Relaxed structures: amorphous SiO2/HfO2 with an oxide layer of 75% Mg and 25% Po

Each slab has the added oxide between SiO2 below and HfO2 above. Learned potentials melted, quenched and relaxed it. DFT then relaxed only its middle, for up to 12 steps.

A slab (Hf24Mg6O106Po2Si24), relaxed in r2SCAN:
162
Lattice="10.5 0 0 0 10.5 0 0 0 28" pbc="T T F"
O 5.556 5.339 5.204
O 2.915 6.08 5.231
O 3.831 10.454 5.244
O 4.749 7.971 5.325
O 6.627 9.704 5.348
O 1.243 9.675 5.478
Si 4.431 6.442 5.71
O 9.223 9.119 5.746
O 7.293 3.114 5.756
Si 5.069 9.499 5.783
O 1.045 4.351 5.865
O 0.517 7.113 5.863
Si 2.395 0.167 6.042
O 1.891 1.73 6.097
Si 1.555 5.878 6.12
O 9.864 2.401 6.168
Si 6.113 4.17 6.203
Si 0.204 8.68 6.255
Si 7.862 9.688 6.424
Si 0.844 2.901 6.601
Si 8.362 2.306 6.734
O 4.822 3.277 6.675
O 8.015 0.734 6.913
O 4.457 6.346 7.324
O 5.171 9.845 7.382
O 6.718 4.893 7.541
O 2.683 10.059 7.529
O 7.599 8.615 7.639
O 1.917 5.953 7.702
O 0.293 8.938 7.862
O 8.348 3.036 8.205
O 0.941 3.118 8.215
Si 4.509 2.993 8.255
Si 3.371 5.82 8.387
Si 4.021 10.445 8.364
O 3.85 1.557 8.454
Si 7.117 3.914 8.785
O 3.652 4.265 8.804
O 5.939 2.849 9.008
Si 7.734 8.409 9.227
Si 0.082 8.541 9.385
O 9.192 7.693 9.524
O 3.573 6.795 9.661
O 3.812 9.544 9.745
Si 0.783 3.157 9.845
O 6.63 7.389 9.834
O 7.417 9.87 9.886
O 7.269 4.819 10.122
O 1.443 8.057 10.075
O 10.183 9.909 10.054
O 0.834 1.617 10.276
Si 3.055 8.167 10.362
O 2.022 3.846 10.61
O 9.995 3.884 10.576
Si 6.747 6.2 10.899
Si 10.497 0.537 11.103
O 4.558 3.026 11.19
O 8.974 1.062 11.409
Si 7.739 10.472 11.355
Si 3.105 3.444 11.737
O 5.422 5.713 11.651
Mg 6.125 3.835 12.003
O 3.228 8.13 11.979
O 6.536 0.7 12.115
O 7.813 6.537 12.09
Si 9.562 3.747 12.162
O 8.324 9.206 12.19
O 8.009 3.379 12.345
Mg 4.758 1.434 12.374
O 0.851 10.483 12.364
O 2.778 1.994 12.495
O 3.054 4.67 12.809
O 0.076 2.777 12.937
O 9.638 5.131 13.142
Mg 1.89 8.934 13.345
Si 8.143 5.796 13.493
Po 4.047 6.349 13.498
Mg 7.59 1.848 13.588
O 5.623 2.689 13.638
Hf 1.314 1.479 13.78
O 0.07 8.351 13.939
O 6.791 5.132 14.081
O 2.192 6.962 14.195
O 5.317 8.329 14.226
Po 8.726 9.188 14.181
O 9.186 0.665 14.387
O 2.33 10.402 14.692
O 8.671 6.68 14.786
Hf 0.388 6.564 14.947
O 2.388 2.389 15.153
O 6.809 10.453 15.206
Hf 5.754 3.724 15.302
O 7.795 2.838 15.374
O 4.063 4.978 15.428
Si 5.749 9.201 15.469
O 0.434 4.776 16.009
Mg 2.34 4.02 16.207
Hf 3.096 0.892 16.377
O 4.535 9.788 16.431
O 4.983 2.186 16.478
Mg 7.486 6.586 16.471
Hf 8.288 0.839 16.569
O 10.075 2 16.624
O 9.273 9.554 16.559
O 0.696 7.438 16.672
O 6.472 8.262 16.663
Hf 9.013 3.765 16.779
O 6.203 5.159 16.887
O 8.943 5.656 17.34
O 1.645 10.489 17.549
O 2.406 2.464 17.608
O 2.462 5.426 17.724
O 7.716 2.569 17.846
Hf 4.482 5.547 17.908
Hf 0.145 9.155 17.929
O 6.919 0.192 17.976
Hf 0.436 5.79 18.1
Hf 0.705 1.882 18.315
Hf 5.831 2.057 18.325
Hf 5.521 9.254 18.27
O 10.268 3.795 18.583
O 4.495 0.451 18.747
O 4.637 7.405 18.689
O 9.817 0.357 18.76
O 4.724 3.79 18.785
O 10.056 7.454 18.856
O 0.605 2.12 20.402
O 5.855 2.12 20.4
O 0.606 5.621 20.404
O 5.856 5.622 20.402
O 0.609 9.115 20.407
O 5.857 9.118 20.403
O 3.329 2.128 20.596
O 8.578 2.119 20.594
O 3.327 5.631 20.598
O 8.579 5.623 20.598
O 3.329 9.126 20.597
O 8.58 9.12 20.597
Hf 4.444 0.376 20.883
Hf 9.694 0.371 20.885
Hf 4.443 3.879 20.884
Hf 9.694 3.872 20.885
Hf 4.446 7.377 20.886
Hf 9.698 7.372 20.889
Hf 1.858 2.127 21.986
Hf 7.106 2.12 21.984
Hf 1.858 5.627 21.99
Hf 7.109 5.621 21.987
Hf 1.861 9.125 21.991
Hf 7.109 9.12 21.987
O 0.563 0.377 22.359
O 3.004 0.378 22.408
O 5.811 0.375 22.358
O 8.254 0.37 22.409
O 0.562 3.877 22.36
O 3.005 3.878 22.41
O 5.812 3.875 22.358
O 8.254 3.869 22.408
O 0.567 7.371 22.365
O 3.01 7.379 22.417
O 5.817 7.372 22.36
O 8.258 7.372 22.415

A slab (Hf24Mg6O106Po2Si24), relaxed in r2SCAN:
162
Lattice="10.5 0 0 0 10.5 0 0 0 28" pbc="T T F"
O 7.792 6.409 5.166
O 9.318 0.576 5.28
O 6.5 4.325 5.319
O 5.131 6.697 5.274
O 0.735 9.336 5.304
O 4.4 3.028 5.356
O 9.634 3.344 5.45
O 1.735 3.892 5.541
O 7.236 1.981 5.605
O 2.828 7.731 5.563
Si 6.416 5.857 5.741
O 10.344 5.91 5.657
Si 8.843 1.992 5.94
Si 5.953 2.95 5.921
O 9.013 8.357 5.92
Si 9.833 9.723 6.016
Si 0.259 4.372 6.061
Si 9.035 6.769 6.122
Si 2.049 9.017 6.161
Si 3.193 3.701 6.269
O 2.794 10.474 6.269
Si 3.943 6.858 6.377
O 3.531 5.275 6.75
O 3.059 2.506 7.392
O 6.294 5.914 7.37
O 9.304 1.963 7.509
O 5.747 2.725 7.51
Si 2.815 0.906 7.621
O 4.352 7.884 7.613
O 1.593 8.544 7.644
O 9.842 10.011 7.616
O 0.318 4.396 7.688
O 8.743 6.346 7.694
Si 10.226 0.905 8.343
O 1.346 0.961 8.312
O 3.918 0.04 8.507
Si 7.461 5.685 8.472
O 7.516 4.09 8.789
Si 4.212 8.924 8.908
Si 6.184 3.085 9.035
Si 0.686 5.038 9.101
O 1.211 6.551 9.071
Si 1.473 8.128 9.182
O 4.902 3.553 9.788
O 2.902 8.531 9.824
O 9.796 0.771 9.901
O 7.19 6.483 9.87
O 5.505 8.632 9.886
O 6.948 1.971 9.988
O 1.648 4.171 10.082
O 0.367 8.85 10.126
O 9.945 5.007 10.188
O 4.444 6.29 10.217
Mg 3.61 4.625 10.614
Si 5.726 7.108 10.552
Si 0.032 10.243 10.921
O 1.466 0.441 11.325
Mg 8.256 5.399 11.287
Si 0.414 4.476 11.542
Si 6.963 2.354 11.563
O 6.876 4.032 11.747
O 0.566 2.88 12.065
O 6.226 6.962 12.116
O 1.597 5.436 12.169
O 5.649 1.684 12.279
O 3.14 2.308 12.321
O 9.707 9.96 12.278
Si 1.645 1.689 12.366
O 8.204 1.874 12.464
O 9.631 4.804 12.54
O 4.02 4.988 12.7
Po 2.485 8.43 13.083
O 0.454 7.915 13.222
Si 4.42 1.97 13.299
Si 2.596 5.238 13.428
Mg 9.447 3.12 13.456
Hf 5.934 4.694 13.473
O 8.277 8.134 13.524
Si 9.691 8.868 13.527
O 1.334 1.076 13.794
O 4.449 8.59 13.809
Hf 6.367 7.911 14.037
O 4.131 0.736 14.246
O 2.62 6.702 14.179
O 4.926 3.166 14.284
O 7.545 3.641 14.361
O 2.069 4.192 14.515
Po 7.462 1.659 14.761
O 6.098 6.138 14.759
O 9.424 1.74 14.962
O 2.202 9.19 14.969
O 9.884 9.501 15.058
O 6.234 9.41 15.394
Hf 0.941 0.409 15.601
Hf 4.226 9.834 15.675
Mg 2.222 7.379 16.087
O 0.997 2.263 16.387
Hf 2.289 3.875 16.484
O 7.085 2.318 16.711
O 2.771 0.34 16.8
O 0.366 7.318 16.804
O 7.743 7.569 16.798
O 4.036 8.114 16.814
O 3.013 5.685 16.87
O 3.917 2.888 17
Hf 9.389 8.74 17.11
Mg 5.693 3.616 17.25
Mg 6.333 8.931 17.351
O 0.046 0.058 17.47
O 5.291 0.103 17.563
O 7.933 10.031 17.792
O 0.926 4.27 17.928
O 5.714 5.37 17.983
Hf 3.87 1.323 18.287
Hf 0.33 1.937 18.261
O 8.985 5.213 18.323
Hf 4.046 6.726 18.296
Hf 7.288 1.245 18.405
Hf 0.294 6.109 18.445
Hf 7.442 6.347 18.393
O 8.98 2.277 18.873
O 5.614 2.38 18.916
O 2.156 7.274 18.906
O 9.27 7.736 18.904
O 5.763 7.784 18.898
O 2.155 2.185 18.969
O 0.389 1.156 20.544
O 3.886 1.157 20.543
O 7.387 1.157 20.545
O 0.389 6.407 20.535
O 3.889 6.408 20.535
O 7.391 6.408 20.537
O 0.389 3.683 20.733
O 3.886 3.682 20.73
O 7.388 3.684 20.733
O 0.388 8.934 20.733
O 3.894 8.936 20.732
O 7.392 8.937 20.73
Hf 2.137 2.565 21.026
Hf 5.636 2.568 21.023
Hf 9.137 2.568 21.024
Hf 2.141 7.82 21.016
Hf 5.642 7.82 21.016
Hf 9.139 7.819 21.019
Hf 0.39 5.155 22.121
Hf 3.888 5.156 22.119
Hf 7.389 5.156 22.121
Hf 0.389 10.403 22.127
Hf 3.891 10.403 22.126
Hf 7.391 10.403 22.127
O 2.137 1.196 22.501
O 5.634 1.2 22.499
O 9.141 1.198 22.499
O 5.637 4.01 22.545
O 9.138 4.008 22.548
O 2.138 6.448 22.488
O 9.142 6.449 22.493
O 5.639 6.451 22.491
O 2.142 9.254 22.546
O 5.644 9.256 22.548
O 2.139 4.006 22.55
O 9.137 9.255 22.551

A slab (Hf24Mg6O106Po2Si24), relaxed in r2SCAN:
162
Lattice="10.5 0 0 0 10.5 0 0 0 28" pbc="T T F"
O 3.676 7.601 5.03
O 5.307 5.463 5.245
O 3.082 10.198 5.164
O 2.122 2.226 5.326
O 2.661 4.949 5.32
O 0.123 4.007 5.522
O 5.762 9.239 5.537
Si 3.829 6.07 5.627
Si 4.127 9.036 5.709
O 0.396 0.261 5.755
O 7.866 4.524 5.779
O 7.292 7.121 5.77
O 8.358 9.813 5.834
Si 1.979 0.696 5.902
O 8.884 2.026 5.88
Si 1.704 3.715 5.883
Si 6.698 5.622 6.126
Si 9.169 3.607 6.204
Si 7.172 8.71 6.203
Si 9.377 0.523 6.332
O 3.804 6.419 7.21
O 4.008 9.13 7.326
O 2.336 0.606 7.497
O 1.901 3.538 7.486
O 6.119 5.39 7.678
O 9.402 3.874 7.789
O 7.287 8.563 7.837
O 9.405 0.626 7.959
O 8.967 6.445 8.073
Si 3.455 10.267 8.321
Si 4.685 5.792 8.401
Si 9.754 5.168 8.694
O 0.86 5.498 8.746
Si 8.414 7.812 8.747
O 9.774 8.706 8.714
O 4.608 0.813 8.844
Si 2.034 4.356 8.881
O 3.627 4.675 8.998
Si 9.764 10.227 9.22
O 5.102 6.611 9.724
O 2.865 9.553 9.696
O 0.626 0.163 9.904
O 6.178 9.716 10.013
Si 5.614 0.762 10.151
O 9.409 4.752 10.207
O 1.47 3.68 10.257
O 7.926 7.817 10.297
O 6.781 1.778 10.456
O 8.685 10.364 10.45
Si 1.609 9.67 10.73
Si 7.485 9.291 10.829
O 2.827 6.616 10.993
Si 0.199 4.315 11.128
Si 4.412 6.55 11.198
O 0.937 8.246 11.162
O 4.684 0.559 11.561
Mg 8.529 1.81 11.572
O 0.627 5.657 11.963
Si 1.602 6.98 12.002
O 4.975 7.829 12.014
O 10.178 3.167 12.103
O 4.707 5.199 12.053
O 1.796 10.41 12.166
O 7.179 9.473 12.411
Po 5.178 9.643 12.882
O 9.656 0.537 13.003
O 7.722 2.372 13.272
Si 0.741 0.312 13.368
Si 4.178 4.624 13.491
O 2.095 7.347 13.479
Mg 0.849 3.396 13.71
O 2.631 4.224 13.692
O 5.271 3.42 13.827
O 1.362 1.615 14.085
Si 6.861 3.453 14.123
O 7.402 4.956 14.364
O 0.821 9.802 14.644
O 4.319 5.752 14.652
O 6.616 0.269 14.801
O 4.05 0.237 14.897
Po 8.575 1.127 14.953
O 0.319 6.298 15.016
Mg 2.333 5.713 15.125
Mg 1.181 8.032 15.152
O 10.255 3.702 15.336
Mg 5.987 6.142 15.381
O 7.531 7.317 15.362
Mg 2.213 0.571 15.513
Hf 9.063 5.818 15.494
O 7.207 2.747 15.575
Si 5.334 0.448 15.802
O 2.422 7.169 16.639
O 5.261 1.712 16.846
O 8.553 10.028 16.808
O 2.09 1.999 16.948
O 5.494 9.748 16.949
O 2.186 4.517 17.002
O 9.08 2.029 17.118
O 5.511 7.205 17.057
O 9.249 7.219 17.092
O 2.421 9.859 17.078
Hf 0.359 3.232 17.23
O 5.575 4.387 17.163
O 8.854 4.678 17.226
Hf 7.508 8.265 17.164
Hf 3.765 3.171 17.534
Hf 3.793 8.354 17.482
Hf 7.358 3.235 17.577
Hf 9.11 0.455 18.595
Hf 2.046 5.891 18.616
Hf 1.953 0.506 18.663
O 0.329 1.738 18.723
Hf 5.605 5.837 18.698
Hf 5.551 0.466 18.75
O 7.197 1.684 18.807
Hf 9.27 6.04 18.771
O 7.359 6.94 18.778
O 3.796 1.702 18.907
O 3.783 6.953 18.938
O 0.323 4.44 18.954
O 0.494 6.97 18.995
O 3.801 4.408 19.109
O 3.909 9.616 19.146
O 7.254 9.639 19.067
O 0.251 9.798 19.108
O 7.197 4.425 19.196
O 2.05 0.307 20.783
O 5.551 0.31 20.778
O 9.041 0.309 20.78
O 2.052 5.559 20.788
O 5.555 5.562 20.79
O 9.044 5.56 20.791
O 2.055 3.03 20.977
O 5.552 3.033 20.982
O 9.05 3.034 20.98
O 2.054 8.28 20.979
O 5.556 8.28 20.982
O 9.053 8.28 20.979
Hf 0.303 4.147 21.268
Hf 3.804 4.146 21.27
Hf 7.301 4.15 21.273
Hf 0.302 9.395 21.265
Hf 3.805 9.394 21.263
Hf 7.303 9.396 21.263
Hf 2.053 1.558 22.366
Hf 5.551 1.556 22.366
Hf 9.049 1.559 22.366
Hf 2.054 6.81 22.371
Hf 5.555 6.809 22.376
Hf 9.052 6.81 22.375
O 0.295 0.262 22.736
O 3.805 0.26 22.736
O 7.298 0.263 22.737
O 0.304 5.513 22.743
O 3.803 5.512 22.745
O 0.304 2.703 22.789
O 3.8 2.702 22.796
O 7.301 2.705 22.796
O 7.3 5.513 22.753
O 0.303 7.956 22.794
O 3.804 7.954 22.794
O 7.306 7.958 22.798

A slab (Hf24Mg6O106Po2Si24), relaxed in r2SCAN:
162
Lattice="10.5 0 0 0 10.5 0 0 0 29" pbc="T T F"
O 2.317 4.683 5.434
O 4.77 3.497 5.627
O 10.159 4.002 5.596
O 4.715 6.122 5.704
O 7.372 3.883 5.986
Si 3.841 4.795 6.026
O 1.594 2.268 6.207
Si 1.159 3.825 6.222
O 6.919 7.622 6.238
O 6.469 1.469 6.459
Si 6.066 3.047 6.51
Si 8.874 3.632 6.547
O 2.811 0.039 6.58
O 8.157 9.908 6.58
Si 5.41 7.195 6.714
O 8.982 2.022 6.841
O 4.389 8.449 6.782
O 9.612 7.793 6.994
Si 7.846 0.887 7.137
Si 8.081 8.376 7.122
Si 2.26 1.358 7.356
Si 3.17 9.232 7.473
O 3.602 4.779 7.625
O 1.856 8.238 7.64
O 1.033 4.197 7.809
O 8.996 4.578 7.87
O 5.712 3.369 8.082
Si 0.318 7.854 8.115
O 3.384 2.216 8.168
O 5.585 6.609 8.229
O 1.217 0.791 8.459
Si 4.162 3.597 8.567
O 7.768 0.681 8.722
Si 10.361 4.846 8.723
O 7.567 8.204 8.681
O 3.718 9.927 8.849
O 0.245 6.421 8.889
O 10.392 9.069 9.091
Si 6.412 7.374 9.378
Si 0.572 10.472 9.709
Si 6.917 1.335 9.9
O 5.311 1.433 10.008
O 7.492 2.864 10.136
O 4.165 3.79 10.182
O 10.288 4.224 10.173
O 5.573 8.486 10.174
Si 4.063 9.073 10.276
O 7.005 6.246 10.352
O 9.883 0.809 10.474
O 3.201 7.725 10.695
O 1.67 10.373 10.906
Si 4.604 2.471 11.062
O 7.338 0.461 11.208
O 4.068 10.011 11.576
Si 8.867 0.667 11.707
Si 7.43 3.233 11.694
O 3.319 1.899 11.815
Mg 10.135 3.997 11.995
Si 7.019 6.164 11.954
Si 2.75 0.341 12.091
O 5.855 2.921 12.102
O 7.879 4.721 12.204
O 8.68 2.282 12.347
O 5.516 5.919 12.496
Po 3.527 6.566 12.45
O 7.679 7.501 12.55
O 9.178 9.937 12.663
O 0.816 4.259 13.368
Si 8.743 8.493 13.402
O 2.258 0.145 13.568
O 10.038 7.656 13.668
O 4.065 7.937 13.702
O 5.064 0.129 14.202
Mg 5.764 8.797 14.377
Po 6.284 1.626 14.468
O 2.468 5.964 14.547
O 7.741 9.043 14.572
Si 1.533 4.596 14.73
O 5.079 3.183 15.02
O 2.463 3.364 15.24
Mg 0.499 7.195 15.23
Mg 2.996 10.239 15.333
Mg 3.48 7.227 15.821
O 0.494 5.071 15.917
Si 3.784 2.878 16.016
O 5.162 8.234 16.101
O 1.937 8.46 16.088
O 6.884 1.099 16.255
O 3.865 1.321 16.373
Mg 8.369 9.352 16.394
O 9.709 7.905 16.543
O 4.017 3.69 17.42
O 4.115 6.463 17.719
O 9.614 10.297 17.717
O 9.516 2.961 17.824
Hf 0.582 8.558 17.788
O 7.011 9.72 17.847
O 1.536 2.998 17.907
O 6.778 6.505 17.947
O 1.674 10.368 17.909
Hf 5.697 1.068 17.962
O 6.543 3.138 18.029
Hf 0.374 4.673 17.952
O 1.268 6.566 18.023
O 4.476 9.99 18.012
Hf 5.466 8.205 18.071
Hf 5.491 4.897 18.314
Hf 0.258 1.381 18.373
O 9.265 5.043 19.127
O 4.134 1.526 19.346
Hf 8.116 3.083 19.318
O 9.376 8.227 19.283
Hf 2.937 3.126 19.398
Hf 2.81 6.599 19.384
Hf 8.285 10 19.425
Hf 3.018 10.121 19.411
Hf 8.121 6.668 19.465
O 4.056 8.213 19.598
O 6.851 1.192 19.695
O 4.102 4.834 19.741
O 9.341 1.327 19.786
O 1.523 4.771 19.802
O 1.592 8.444 19.778
O 1.613 1.385 19.932
O 6.846 4.827 19.915
O 6.832 8.325 19.913
O 2.724 3.083 21.52
O 7.974 3.08 21.523
O 2.719 6.59 21.518
O 7.971 6.579 21.522
O 2.725 10.081 21.515
O 7.977 10.075 21.523
O 0.198 3.083 21.712
O 5.451 3.081 21.717
O 0.195 6.584 21.711
O 5.446 6.582 21.714
O 0.2 10.082 21.71
O 5.451 10.081 21.716
Hf 1.316 1.332 22.001
Hf 6.566 1.33 22.009
Hf 1.312 4.835 22.002
Hf 6.563 4.833 22.008
Hf 1.315 8.333 22
Hf 6.564 8.331 22.007
Hf 3.979 3.08 23.104
Hf 9.231 3.08 23.104
Hf 3.976 6.583 23.102
Hf 9.229 6.581 23.104
Hf 3.979 10.08 23.101
Hf 9.234 10.078 23.103
O 2.687 1.334 23.473
O 5.127 1.33 23.53
O 7.94 1.333 23.479
O 10.38 1.33 23.524
O 2.683 4.837 23.473
O 5.124 4.832 23.53
O 7.937 4.833 23.477
O 10.377 4.832 23.527
O 2.686 8.338 23.473
O 5.127 8.329 23.529
O 7.937 8.33 23.48
O 10.379 8.332 23.527

A slab (Hf24Mg6O106Po2Si24), relaxed in r2SCAN:
162
Lattice="10.5 0 0 0 10.5 0 0 0 29" pbc="T T F"
O 1.498 8.148 5.44
O 9.318 9.075 5.541
O 4.139 8.991 5.569
O 6.758 9.815 5.809
O 3.448 6.298 5.859
Si 2.994 7.885 6.043
Si 0.307 8.926 6.231
O 0.81 10.486 6.334
Si 5.265 9.789 6.495
Si 8.231 9.89 6.467
O 5.073 0.924 6.67
O 8.931 0.849 6.859
O 4.364 3.748 6.9
O 0.397 2.699 7.112
Si 3.603 5.219 7.12
Si 0.012 1.104 7.222
Si 4.455 2.186 7.507
O 2.082 4.79 7.551
O 10.45 8.149 7.649
O 2.952 1.601 7.705
O 2.825 8.132 7.65
O 5.263 8.869 7.873
O 8.076 9.159 7.901
Si 1.056 3.74 8.22
O 4.382 6.175 8.228
O 8.307 6.559 8.32
Si 4.171 7.804 8.509
Si 9.045 8.014 8.478
O 0.596 0.721 8.72
O 5.297 2.321 8.906
Si 2.056 1.378 9.038
O 6.665 4.502 9.021
O 10.365 4.466 9.027
O 1.761 2.912 9.467
Si 7.589 5.714 9.599
Si 5.661 3.518 9.889
O 9.424 8.346 10.024
O 4.063 8.496 9.995
O 2.889 0.453 10.095
O 4.149 4.192 10.201
Si 10.401 4.886 10.587
O 8.892 5.58 10.64
O 1.471 5.486 10.688
O 6.524 6.398 10.682
Si 3.679 9.78 10.928
O 6.556 2.862 10.977
Si 3.008 4.944 11.121
O 3.818 6.32 11.525
Si 9.695 8.745 11.556
O 10.267 3.869 11.839
O 0.26 9.938 11.79
O 4.83 10.469 11.875
Si 5.41 6.236 11.962
O 2.663 9.175 12.043
O 8.258 9.224 12.196
O 2.705 4.096 12.459
O 9.976 7.433 12.482
Mg 6.78 3.039 12.743
O 5.509 4.764 12.719
Mg 7.848 7.163 12.784
Si 1.494 9.942 12.848
O 5.921 7.359 12.926
Si 5.35 0.623 13.274
O 7.008 0.731 13.258
O 1.903 0.913 13.372
O 5.022 2.22 13.445
Si 9.844 3.886 13.412
Si 8.063 10.032 13.643
O 8.268 3.759 13.678
Po 1.474 6.854 13.762
Hf 4.032 3.942 13.941
O 0.166 2.706 14.115
O 10.432 5.307 14.087
O 1.29 9.014 14.171
O 9.386 10.434 14.379
O 7.252 8.905 14.494
Si 1.428 1.869 14.596
O 3.16 5.843 14.619
O 7.824 6.301 14.694
O 4.944 10.439 14.692
O 2.641 2.822 15.167
Mg 7.219 4.156 15.499
O 5.24 4.452 15.511
Si 7.184 7.633 15.474
O 0.863 7.063 15.698
Mg 0.138 9.833 15.701
Hf 9.594 6.086 15.924
O 1.091 1.114 16.009
O 9.136 4.246 16.199
O 5.79 7.328 16.2
O 7.437 2.061 16.339
Hf 4.172 5.969 16.409
O 8.496 7.783 16.446
Po 5.57 0.874 16.513
O 3.272 7.667 17.207
O 2.803 4.62 17.273
Hf 1.984 2.604 17.357
O 6.666 9.85 17.367
O 3.955 10.402 17.546
O 7.115 4.331 17.623
O 0.106 9.229 17.619
Hf 8.605 2.965 17.723
O 0.204 3.377 17.912
O 10.201 6.435 17.998
Hf 1.583 7.729 18.127
Mg 5.4 8.094 18.113
Mg 8.853 7.935 18.316
O 3.676 2.571 18.429
O 4.879 5.989 18.421
O 1.695 1.099 18.823
O 8.887 1.156 18.808
O 7.166 7.18 18.848
O 5.792 1.364 19.104
Hf 3.572 4.61 19.229
Hf 0.109 10.463 19.246
Hf 3.854 0.668 19.308
Hf 0.26 4.912 19.302
Hf 6.792 5.317 19.255
O 1.92 6.189 19.326
Hf 7.115 10.452 19.311
O 8.787 4.188 19.634
O 1.672 9.036 19.7
O 5.337 9.339 19.748
O 1.8 3.727 19.85
O 8.875 9.232 19.775
O 5.356 3.988 19.895
O 0.087 5.141 21.41
O 3.587 5.137 21.413
O 7.068 5.139 21.415
O 0.085 10.391 21.415
O 3.57 10.384 21.41
O 7.09 10.386 21.415
O 0.081 2.618 21.613
O 3.579 2.607 21.596
O 7.075 2.613 21.602
O 0.085 7.864 21.602
O 3.583 7.86 21.604
O 7.087 7.864 21.612
Hf 1.833 3.731 21.894
Hf 5.325 3.733 21.898
Hf 8.828 3.728 21.895
Hf 1.834 8.981 21.896
Hf 5.333 8.975 21.894
Hf 8.837 8.982 21.901
Hf 0.081 1.145 22.999
Hf 3.577 1.144 22.991
Hf 7.078 1.147 22.993
Hf 0.085 6.397 22.993
Hf 3.582 6.393 22.997
Hf 7.081 6.393 22.999
O 1.835 2.295 23.422
O 5.325 2.293 23.422
O 8.823 2.294 23.421
O 1.835 5.104 23.365
O 5.327 5.101 23.376
O 8.83 5.103 23.361
O 1.832 7.545 23.423
O 5.332 7.543 23.424
O 8.837 7.543 23.425
O 1.829 10.353 23.371
O 5.328 10.353 23.357
O 8.835 10.355 23.373

A slab (Hf24Mg6O106Po2Si24), relaxed in r2SCAN:
162
Lattice="10.5 0 0 0 10.5 0 0 0 29" pbc="T T F"
O 9.98 6.447 5.43
O 8.835 9.25 5.45
O 1.002 4.284 5.776
O 8.344 1.584 5.857
Si 9.176 7.733 6.068
O 4.013 0.08 6.231
O 3.7 4.014 6.193
O 8.813 4.104 6.171
O 5.351 8.254 6.224
O 2.123 1.965 6.296
Si 10.143 5.045 6.27
O 7.734 7.048 6.26
Si 8.335 0.041 6.379
O 6.27 3.27 6.442
Si 2.203 3.553 6.601
Si 7.845 2.907 6.692
O 1.362 9.98 6.655
O 6.756 10.362 6.719
O 5.545 5.747 6.811
Si 5.262 9.753 6.847
Si 2.582 0.539 6.884
Si 6.294 7.138 6.941
Si 5.084 4.227 7.01
O 10.095 8.07 7.365
O 9.394 0.018 7.634
Si 0.196 9.522 7.72
O 10.331 5.324 7.872
O 1.98 3.914 8.19
O 7.871 2.614 8.307
O 4.989 9.603 8.434
O 2.798 0.661 8.483
O 6.611 7.559 8.489
O 4.756 4.007 8.579
Si 0.583 4.335 8.919
O 10.26 2.956 9.092
O 0.914 9.46 9.169
Si 5.438 8.325 9.344
O 4.091 7.415 9.459
Si 8.78 2.635 9.638
Si 2.109 10.446 9.771
Si 5.069 4.325 10.105
O 6.267 5.381 10.321
Mg 10.228 6.844 10.304
O 0.623 4.931 10.447
O 8.686 1.293 10.509
O 8.422 3.932 10.503
O 1.5 7.318 10.474
Si 2.983 7.799 10.616
O 1.687 1.144 10.748
O 5.503 2.887 10.716
O 3.012 9.442 10.655
O 5.995 8.761 10.781
O 3.774 4.877 10.873
O 8.511 6.568 11.008
Si 7.68 5.226 11.114
O 4.994 0.523 11.729
Si 4.954 2.101 11.998
O 3.624 7.241 12.001
Si 8.719 0.767 12.074
Si 0.775 4.58 12.117
Si 5.96 9.748 12.057
Si 1.93 1.759 12.232
O 3.417 2.472 12.34
O 0.846 2.978 12.317
Si 3.588 5.655 12.302
O 7.426 10.316 12.33
O 9.986 10.409 12.431
O 7.333 4.69 12.651
O 2.106 5.21 12.77
O 10.088 5.34 12.865
O 8.48 2.14 12.972
O 5.892 2.512 13.255
O 1.934 0.663 13.399
O 4.624 5.247 13.44
O 5.351 9.076 13.399
Mg 0.84 9.555 13.427
Si 7.384 3.207 13.477
Mg 6.341 5.598 14.347
Hf 9.37 6.589 14.297
O 2.609 8.58 14.414
O 7.509 7.173 14.578
Po 3.929 10.122 14.554
O 0.087 8.144 14.711
O 7.458 3.796 14.941
Po 3.986 3.748 15.272
O 9.551 5.648 15.897
O 5.343 4.988 15.959
Mg 6.837 8.405 16.018
O 5.154 2.173 16.086
O 5.231 9.667 16.073
Hf 1.508 8.389 16.231
O 2.362 10.205 16.265
O 2.58 4.526 16.521
Mg 6.621 3.594 16.781
O 2.994 7.408 17.365
O 7.393 7.219 17.542
O 0.148 9.659 17.53
O 7.41 9.78 17.483
Hf 5.639 0.641 17.59
O 7.353 1.757 17.637
O 0.415 7.146 17.607
O 0.217 1.742 17.715
Hf 8.918 5.84 17.792
O 3.658 1.283 17.939
Hf 1.821 0.481 18.044
Hf 1.885 5.613 18.049
Hf 8.957 0.545 18.115
O 7.925 4.289 18.165
O 5.337 3.784 18.512
O 0.071 4.76 18.451
O 5.262 9.413 18.821
O 2.289 4.051 19.242
Hf 3.79 8.086 19.221
Hf 7.113 8.341 19.154
O 2.065 9.38 19.238
Hf 3.935 2.803 19.277
Hf 0.364 3.003 19.309
Hf 0.152 8.349 19.274
Mg 7.083 2.958 19.367
O 8.963 9.549 19.499
O 9.052 6.966 19.633
O 5.568 1.504 19.727
O 9.084 1.844 19.702
O 2.052 6.834 19.744
O 5.491 7.06 19.726
O 1.875 1.634 19.764
O 0.263 2.857 21.365
O 3.762 2.856 21.369
O 7.266 2.86 21.371
O 0.268 8.106 21.378
O 3.777 8.109 21.376
O 7.272 8.111 21.381
O 0.268 0.332 21.56
O 3.768 0.333 21.566
O 7.268 0.337 21.572
O 0.268 5.585 21.564
O 3.768 5.586 21.564
O 7.268 5.587 21.571
Hf 2.017 1.451 21.85
Hf 5.517 1.451 21.857
Hf 9.019 1.452 21.854
Hf 2.019 6.702 21.859
Hf 5.52 6.703 21.863
Hf 9.02 6.705 21.864
Hf 0.266 4.115 22.948
Hf 3.764 4.116 22.95
Hf 7.266 4.117 22.955
Hf 0.27 9.37 22.956
Hf 3.769 9.367 22.958
Hf 7.27 9.369 22.962
O 2.015 2.826 23.319
O 5.515 2.826 23.324
O 9.017 2.827 23.323
O 2.022 8.077 23.328
O 5.52 8.079 23.332
O 9.02 8.078 23.336
O 2.016 0.019 23.381
O 5.516 0.019 23.386
O 9.023 0.02 23.383
O 2.017 5.266 23.379
O 5.514 5.265 23.386
O 9.019 5.266 23.384
